Relaxed structures from a DFT study of an O vacancy near the interface of amorphous Al2O3 on amorphous InGa3Zn2O8

They can include metastable forms and reference structures, such as a clean host or a free molecule. Learned potentials proposed many of the starting structures, and made any amorphous part.

A periodic cell (Al104Ga60In20O315Zn40, charge +1, net moment 1 μB), relaxed in HSE06:
539
Lattice="11 11 0 -11 11 0 0 0 25.3497" pbc="T T T"
Ga -2.624 3.957 0.22
O -3.124 9.361 0.23
O 7.864 9.367 0.213
Ga -2.631 14.949 0.227
O 0.282 9.902 0.294
O 0.273 20.909 0.277
In 2.531 3.902 0.396
In 2.529 14.9 0.415
O -5.38 7.2 0.719
O 5.6 7.204 0.653
Zn -3.45 11.301 0.707
Zn 7.515 11.301 0.686
Zn -7.423 11.69 0.672
Zn 3.575 11.69 0.668
Ga -1.411 9.082 0.94
Ga -5.457 16.245 0.931
Ga 5.543 16.244 0.942
Ga -1.419 20.087 0.924
Ga 3.466 7.346 0.955
Ga 3.439 18.342 0.977
O -2.043 5.511 1.137
O 3.691 5.474 1.099
O -2.05 16.506 1.136
O 3.687 16.474 1.113
In -0.008 6.2 1.238
O 1.535 7.723 1.163
O -5.204 14.181 1.195
O 5.783 14.182 1.197
In -0.02 17.195 1.224
O 1.511 18.722 1.165
O -2.014 2.878 1.593
O -2.033 13.871 1.61
O 0.34 1.01 1.727
Zn -0.064 2.899 1.654
O -8.035 13.317 1.675
O 2.965 13.305 1.682
Zn -0.082 13.882 1.669
O -7.726 10.14 1.756
O 3.278 10.14 1.758
O 0.338 11.996 1.75
Zn -9.563 9.689 1.887
Zn 1.441 9.684 1.908
O 8.984 10.544 2.145
O -2.008 10.535 2.163
O -4.708 11.344 2.192
O 6.281 11.353 2.194
O -1.102 7.804 2.348
O 0.744 15.488 2.335
O -1.116 18.802 2.324
O 0.741 4.499 2.356
Ga -4.946 13.087 2.61
Ga 6.049 13.099 2.616
O -7.068 7.83 2.743
O 3.962 7.829 2.724
O -5.006 5.517 2.776
Zn -2.684 6.422 2.771
O -5 16.524 2.758
Zn -2.681 17.415 2.773
O -3.743 8.006 3.111
O 7.26 8.012 3.074
Ga 10.299 11.398 3.123
Ga -0.697 11.38 3.155
Zn -2.323 3.685 3.274
Ga -5.383 7.298 3.295
Ga 5.633 7.296 3.306
Zn -2.34 14.665 3.298
Ga -7.15 9.901 3.464
Ga 3.867 9.908 3.461
In -3.703 10.013 3.488
In 7.304 10.015 3.468
Ga -8.172 13.032 3.459
Ga 2.825 13.018 3.468
O 0.394 9.845 3.637
O 0.376 20.851 3.592
O 0.971 6.75 3.901
O 7.293 13.442 3.935
O -6.338 13.539 3.853
O 4.658 13.546 3.861
Zn -6.201 15.569 3.883
Zn 4.783 15.586 3.904
O 0.966 17.749 3.879
Ga -0.277 8.085 3.992
O -3.72 13.411 3.956
Ga -0.281 19.088 3.961
Ga 1.275 4.846 4.089
Ga 1.268 15.84 4.066
Zn 2.837 7.139 4.24
O -8.138 11.376 4.152
O 2.868 11.363 4.169
O -0.979 1.83 4.295
O -2.299 5.246 4.308
O -0.988 12.823 4.309
O -2.317 16.237 4.313
Zn 2.82 18.15 4.292
O -5.578 9.773 4.392
O 5.439 9.778 4.393
O 1.763 2.976 4.582
O 3.132 5.221 4.641
O 1.764 13.974 4.577
O 3.111 16.22 4.663
O -8.039 8.932 5.018
O 2.996 8.904 4.994
O -2.362 10.646 4.984
O 8.597 10.676 4.987
O -5.867 7.227 5.128
O 5.181 7.222 5.134
Zn -9.406 10.342 5.124
Zn 1.635 10.291 5.169
Ga -2.678 12.496 5.24
Ga 8.325 12.532 5.215
Ga -5.495 13.443 5.555
Ga 5.478 13.475 5.566
O -5.078 15.252 5.605
O 5.918 15.271 5.616
O -0.957 19.028 5.638
O -0.908 8.033 5.69
O 0.529 15.727 5.806
Zn -0.292 2.951 5.876
O 0.566 4.739 5.852
Ga 4.64 8.844 5.947
Zn -0.313 13.957 5.867
Ga -6.382 8.853 5.961
O -4.341 12.148 6.141
O 6.663 12.208 6.144
In -3.169 4.992 6.219
In -3.188 15.98 6.23
Zn 4.824 5.844 6.374
Zn 4.832 16.877 6.407
O -2.224 2.871 6.505
In 2.463 3.837 6.509
O -2.241 13.858 6.509
In 2.449 14.891 6.503
Zn -0.247 17.347 6.606
Zn -0.181 6.37 6.685
In -1.876 9.535 6.744
In 9.138 9.577 6.722
O -6.928 13.428 6.736
O 4.041 13.434 6.741
O 0.594 21.291 6.723
O 0.806 10.238 6.865
O -6.428 10.426 7.002
O 4.584 10.434 6.987
O -3.88 9.15 7.274
O 7.115 9.182 7.296
Ga 6.354 10.836 7.345
Ga -4.66 10.803 7.404
O 0.966 2.488 7.464
O -1.785 5.738 7.481
O 0.956 13.548 7.461
O -1.804 16.723 7.484
O 1.336 18.058 7.514
O -4.669 6.006 7.648
O -4.695 17.026 7.641
O 3.652 5.068 7.701
O 1.322 7.105 7.714
O 3.658 16.079 7.729
O -6.764 8.034 7.772
O 4.218 8.066 7.751
Zn -9.506 11.616 7.777
Zn 1.508 11.731 7.767
Ga 0.869 19.752 7.813
Ga 0.942 8.808 8.071
O -2.141 11.257 8.062
O 8.865 11.272 8.105
Ga 4.445 12.888 8.44
Ga -6.546 12.907 8.452
In -2.95 13.211 8.501
In 8.048 13.223 8.498
O -0.882 19.847 8.489
O -0.857 8.954 8.602
Ga 3.908 9.772 8.648
Zn 2.969 6.663 8.716
Ga -7.118 9.765 8.667
O 6.118 12.118 8.721
O -4.866 12.152 8.722
Zn 2.905 17.695 8.699
In -4.815 7.795 8.797
In 6.171 7.816 8.794
O -8.937 9.492 8.947
O -7.845 11.72 8.873
O 3.16 11.663 8.858
Ga -5.553 15.824 8.922
Ga 5.435 15.806 8.925
O -3.876 14.995 9.03
O -3.884 3.982 9.054
Ga 0.373 2.762 9.233
Zn -2.215 5.169 9.257
O 2.18 9.383 9.344
Ga 0.369 13.75 9.254
Zn -2.192 16.124 9.261
O -1.348 3.239 9.553
O -5.503 9.675 9.643
O 0.287 11.849 9.643
O -1.351 14.217 9.551
O 0.258 0.885 9.715
O -6.517 14.295 9.651
O 4.473 14.255 9.652
O 5.395 9.635 9.775
Ga -1.374 10.906 9.761
Ga 9.586 10.963 9.82
O 1.608 3.97 9.876
O -6.132 6.271 9.946
O 4.809 6.3 9.909
O 1.608 14.962 9.863
Ga -1.512 18.904 9.929
O -3.186 7.219 9.965
Ga -1.497 7.913 10.006
O -3.225 18.272 9.981
O -0.818 6.268 10.343
O -0.873 17.259 10.343
Zn -9.057 11.046 10.36
Zn 2.017 11.059 10.428
Zn -4.681 11.232 10.577
Zn 6.261 11.252 10.583
O -2.737 12 10.559
O 8.206 12.035 10.584
O 2.238 17.879 10.71
Ga 3.087 3.344 10.842
Ga 3.066 14.303 10.834
O 2.304 6.888 10.854
O -1.253 20.477 10.998
O -1.279 9.482 11.056
In 0.752 16.405 11.218
In 0.771 5.4 11.258
O -8.011 9.804 11.36
O 2.378 12.691 11.44
O -8.55 12.743 11.52
In -1.838 2.627 11.687
Ga 4.195 6.466 11.691
In -1.804 13.57 11.699
Zn -3.318 17.283 11.733
Ga 4.303 17.38 11.72
Zn -3.284 6.301 11.77
Ga 2.186 19.308 11.939
Ga 2.089 8.432 11.963
O 3.54 15.624 12.039
O -0.025 3.569 12.097
O -2.832 4.464 12.149
O 3.524 4.679 12.058
O 5.295 11.933 12.139
O -5.657 12.019 12.073
O -0.055 14.591 12.06
O -2.829 15.457 12.124
O -5.033 6.944 12.384
O 5.912 6.898 12.372
Zn -7.308 11.161 12.543
O -0.711 1.071 12.816
Ga 1.073 1.523 12.799
Ga -1.2 20.082 12.847
Ga -1.232 9.096 12.898
O -0.579 12.003 12.87
Ga 1.232 12.36 12.862
O -2.643 18.907 12.945
O -2.578 7.829 12.984
O 3.511 7.754 13.029
O 3.441 18.464 13.036
O 0.576 19.296 12.971
O 0.535 8.32 13.051
O 0.684 5.649 13.347
Zn 4.256 10.65 13.282
O 0.736 16.612 13.319
Ga -4.77 12.829 13.424
Ga 6.18 12.898 13.39
Ga -4.337 8.24 13.54
Ga 6.603 8.185 13.519
O 2.261 10.879 13.489
O -9.026 11.044 13.516
O -2.915 13.063 13.584
O 8.02 13.107 13.615
O -4.961 14.636 13.713
O 5.986 14.682 13.701
Al -3.171 4.098 13.842
O -4.457 10.035 13.803
O 6.164 9.987 13.82
Al 0.166 15.021 13.818
Al -3.152 15.099 13.818
Zn -6.81 15.167 13.753
Zn 4.106 15.155 13.778
Al 0.156 4.061 13.877
O 1.368 2.776 14.043
O 1.381 13.722 14.02
Al 0.693 7.065 14.33
Al 0.728 18.046 14.272
O 9.668 10.022 14.428
O -1.315 10.01 14.487
O -1.475 4.022 14.605
Ga -1.523 11.933 14.591
Ga 9.446 11.956 14.569
O -1.459 15.016 14.581
O -3.513 5.602 14.808
O -3.495 16.62 14.783
Al -7.264 7.503 14.859
Al 3.77 7.548 14.899
O 4.218 5.737 15
O 4.191 16.704 15.041
O -5.237 7.603 15.112
O 5.795 7.613 15.141
O -7.601 9.308 15.115
O 5.457 12.343 15.091
O -5.46 12.358 15.13
O 3.527 9.373 15.183
Al 2.086 10.44 15.218
Al -8.956 10.482 15.157
O 2.116 6.851 15.289
Al -4.511 10.835 15.342
O 2.084 17.829 15.322
O -0.671 18.289 15.279
O -0.672 7.267 15.384
Al 6.424 10.847 15.366
O 3.338 3.449 15.495
O 3.299 14.436 15.516
Al -5.13 5.783 15.64
Al -5.108 16.794 15.639
Al -2.214 17.498 15.725
Al 1.52 2.525 15.811
O 0.857 4.304 15.844
Al 2.557 5.139 15.834
Al -2.244 6.489 15.76
Al 1.493 13.521 15.812
O 0.838 15.285 15.83
O -0.453 1.908 15.868
O -2.924 11.391 15.918
O 8.026 11.382 15.878
O -0.433 12.914 15.893
Al 2.528 16.137 15.862
Al -1.013 19.996 15.924
Al -1.042 8.984 15.982
O 0.719 9.63 16.027
O -8.665 11.968 16.047
O 2.309 11.968 16.026
O 0.698 20.668 16.027
O -2.725 8.21 16.118
O -2.681 19.224 16.116
Al -6.17 13.707 16.164
Al 4.793 13.704 16.172
Al -1.175 3.55 16.385
Al -1.139 14.58 16.37
O -5.231 9.796 16.543
O -5.144 15.142 16.49
O 5.839 15.115 16.492
O 5.807 9.787 16.595
Al -4.392 8.203 16.757
Al 6.677 8.212 16.785
Al -6.897 9.356 16.758
O -1.976 5.169 16.945
Al 4.156 9.354 16.907
O -1.948 16.196 16.923
O -2.861 2.859 16.964
O -6.905 7.641 17.023
O 4.064 7.63 17.018
O -2.839 13.889 16.961
O -4.273 6.36 17.187
O -4.246 17.376 17.187
Al -3.64 4.41 17.375
Al -3.616 15.436 17.365
Al -2.964 12.228 17.477
Al 8.024 12.193 17.48
O 2.63 5.294 17.584
O -8.057 10.207 17.641
O 2.898 10.22 17.621
O 2.636 16.294 17.607
O 4.386 12.921 17.654
O -6.606 12.96 17.663
O 1.628 2.581 17.755
Al 1.168 9.63 17.775
O 1.626 13.582 17.764
Al 1.196 20.63 17.764
Al -8.23 12.037 17.908
Al 2.744 12.046 17.917
Al 2.887 6.955 18.136
O -0.747 9.137 18.086
Al 2.924 17.967 18.149
O -0.715 20.127 18.106
O -0.589 3.48 18.185
O 1.455 7.968 18.243
O -0.584 14.495 18.189
O 1.481 18.968 18.233
Al 1.265 4.338 18.337
O -4.382 11.621 18.336
O 6.621 11.603 18.362
O 9.468 11.828 18.433
Al 1.278 15.34 18.368
Al 0.02 1.815 18.516
O -4.089 8.521 18.483
O 6.938 8.51 18.519
O -1.561 11.844 18.482
Al 0 12.824 18.522
O 0.203 5.737 18.595
O -10.014 11.226 18.573
O 0.955 11.229 18.571
O 0.219 16.744 18.6
Al -3.677 6.822 18.944
Al -1.455 5.062 18.952
Al -0.181 7.437 18.964
Al -1.435 16.073 18.955
Al -3.652 17.811 18.965
Al -0.156 18.452 18.962
O -3.413 4.774 19.094
O -1.929 6.866 19.076
O -3.399 15.797 19.088
O -1.906 17.87 19.092
Al 5.225 12.528 19.206
Al -5.775 12.56 19.21
Al -1.46 10.278 19.336
Al 9.581 10.284 19.324
Al -4.542 10.057 19.391
O 4.725 9.366 19.515
Al 6.46 9.997 19.506
O -6.203 9.36 19.634
O 3.542 6.783 19.745
O -7.517 11.947 19.662
O 3.46 11.942 19.659
O 3.541 17.791 19.772
O 1.971 4.255 20.061
O -4.963 6.427 20.101
O 6.041 6.436 20.112
O -4.939 13.908 20.135
O 6.042 13.888 20.141
O 1.973 15.25 20.082
O 0.572 1.914 20.231
O -2.95 10.093 20.214
O 8.102 10.183 20.215
O 0.56 12.918 20.233
Al 4.958 7.844 20.537
Al -9.903 11.168 20.464
Al 1.064 11.171 20.466
Al -4.773 15.692 20.538
Al 6.221 15.684 20.535
Al -6.011 7.835 20.62
O -8.798 9.755 20.595
O 2.166 9.752 20.578
O 5.755 11.437 20.633
O -5.208 11.463 20.622
O -1.134 4.71 20.679
O 0.257 7.502 20.68
Al -7.123 10.484 20.671
Al 3.85 10.469 20.653
O -1.123 15.706 20.676
O 0.281 18.508 20.679
Al 3.031 5.495 20.817
O -0.478 10.338 20.762
Al 3.03 16.499 20.834
O -0.442 21.335 20.758
Al 1.401 3.038 21.239
O 6.342 8.764 21.336
Al 1.385 14.036 21.252
O 4.451 4.589 21.384
O 4.452 15.592 21.401
Al 0.132 5.829 21.538
Al 1.8 8.165 21.519
Al -4.333 12.807 21.483
Al 6.656 12.789 21.484
Al 0.132 16.838 21.532
Al 1.819 19.16 21.53
O -4.663 8.604 21.573
O 3.695 8.232 21.828
O 1.896 6.275 21.911
O -7.319 8.195 21.876
Al -3.302 9.575 21.877
Al 7.728 9.633 21.856
O 1.884 17.254 21.931
O -3.738 4.881 22.037
O -2.656 13.345 21.977
O 8.33 13.362 21.963
O -3.721 15.872 22.029
Al -2.058 4.213 22.136
Al -2.032 15.211 22.145
O -8.225 13.45 22.249
O -9.901 11.428 22.26
O 1.078 11.421 22.26
O 2.759 13.452 22.26
O 0.521 4.004 22.387
O 0.483 14.979 22.398
O -6.997 10.934 22.48
O 3.976 10.933 22.471
Al -0.293 10.188 22.582
Al -0.275 21.2 22.574
O -1.815 9.06 22.707
Al -6.776 14.379 22.656
Al 4.215 14.374 22.664
O -1.816 20.078 22.697
O -1.122 6.035 22.782
O -3.807 11.106 22.834
O 7.194 11.137 22.814
O -5.288 13.445 22.844
O 5.695 13.424 22.846
O -1.129 17.048 22.761
O 0.903 8.845 23.031
Al -8.43 11.825 23.037
Al 2.549 11.824 23.036
O 0.903 19.847 23.031
Al -4.349 5.78 23.443
O -5.917 6.406 23.44
O 5.104 6.431 23.35
Al 4.289 7.933 23.437
Al -4.341 16.774 23.428
Al -1.666 7.483 23.548
Al -6.703 7.928 23.476
Al -5.536 10.817 23.515
Al 5.454 10.843 23.484
Al -2.475 12.359 23.464
Al 8.541 12.404 23.463
Al -1.662 18.494 23.528
O -1.677 3.754 23.93
O -0.975 11.473 23.875
O 10.031 11.495 23.859
O -1.682 14.784 23.947
O -3.34 7.123 24.026
O 5.505 9.154 24.032
O -3.344 18.139 23.982
Al 0.089 3.982 24.057
O -5.524 9.154 24.128
Al 0.085 14.965 24.074
O -6.883 14.488 24.413
O 4.11 14.474 24.422
O -8.032 8.049 24.632
O 2.978 8.052 24.609
O -8.852 11.559 24.688
O 2.14 11.554 24.69
O -4.297 4.6 24.833
Al 1.136 8.411 24.776
Al -5.233 13.581 24.769
Al 5.762 13.58 24.774
O -4.302 15.609 24.826
Al 1.13 19.411 24.773
O 5.171 11.847 24.904
O -5.836 11.862 24.901
O -3.418 12.9 24.867
O 7.576 12.907 24.864
O 0.971 5.158 25.01
O -0.65 7.719 24.989
Al 6.656 8.21 25.015
O 0.974 16.148 25.008
O -0.66 18.722 24.976
O 0.568 2.609 25.06
Al -4.341 8.2 25.056
O 0.549 13.593 25.079
Al 0.44 0.766 25.215
Al 0.436 11.754 25.233
